Relaxed point defects in La3Ni4P4O2 (I4/mmm)

Each is one defect in a periodic cell, named by the atoms that it adds and removes. Nearby atoms may have rearranged, and its site needn't be the most stable one. Unless it was free, the lattice is the bulk crystal's, which may come from another functional.

One interstitial C atom (CLa15Ni20O10P20), relaxed in PBEsol with the lattice free:
66
Lattice="7.8688 3.9344 0 -5.9016 1.9672 -13.2991 -23.6065 7.8689 -26.5983" pbc="T T T"
P -23.605 11.802 -38.174
Ni -27.539 9.835 -37.411
P -25.591 9.808 -36.29
La -19.669 11.804 -34.497
O -23.607 9.836 -33.233
O -19.669 9.837 -33.235
O -17.701 11.801 -33.235
La -21.64 9.833 -31.971
P -19.689 7.841 -30.178
P -23.586 7.894 -30.178
Ni -19.775 9.831 -29.166
Ni -15.632 9.839 -29.166
Ni -21.638 7.868 -29.057
P -17.703 9.835 -28.294
P -13.754 9.845 -27.93
La -19.61 7.917 -26.584
La -15.786 7.928 -26.584
C -17.703 9.835 -26.584
La -15.796 11.752 -26.584
P -13.754 9.845 -25.238
P -9.824 9.82 -25.238
Ni -15.736 5.9 -24.112
Ni -13.775 7.879 -24.117
Ni -11.79 9.841 -24.117
Ni -17.699 7.764 -24.003
Ni -15.632 9.839 -24.003
P -11.802 7.868 -23.064
P -15.709 7.849 -22.99
La -13.771 5.902 -21.198
La -9.836 5.899 -21.198
La -9.833 9.833 -21.198
O -15.736 5.9 -19.935
O -11.804 5.902 -19.936
O -7.866 5.902 -19.934
O -9.836 7.866 -19.936
O -5.898 7.867 -19.934
La -11.802 7.868 -18.687
La -7.865 7.869 -18.672
La -3.931 7.866 -18.672
P -9.808 5.881 -16.879
P -5.9 5.9 -16.806
Ni -11.798 5.796 -15.867
Ni -9.834 3.933 -15.758
Ni -5.911 3.927 -15.753
Ni -7.874 5.912 -15.753
Ni -3.926 5.889 -15.753
Ni -5.889 7.874 -15.753
P -7.877 3.948 -14.631
P -3.923 7.853 -14.631
La -1.916 5.84 -13.285
La -5.9 5.9 -13.285
P -7.877 3.948 -11.939
P -3.948 3.923 -11.939
Ni -5.911 3.927 -10.818
Ni -3.926 5.889 -10.818
Ni -2.07 3.929 -10.704
Ni -0.002 6.004 -10.704
P -5.881 1.993 -9.691
P -1.992 5.919 -9.691
La 0.002 3.933 -7.884
O -3.933 1.966 -6.636
O 1.968 3.931 -6.635
La -1.967 1.968 -5.373
P 3.909 3.952 -3.58
Ni 5.899 4.037 -2.568
P 1.954 1.956 -1.332
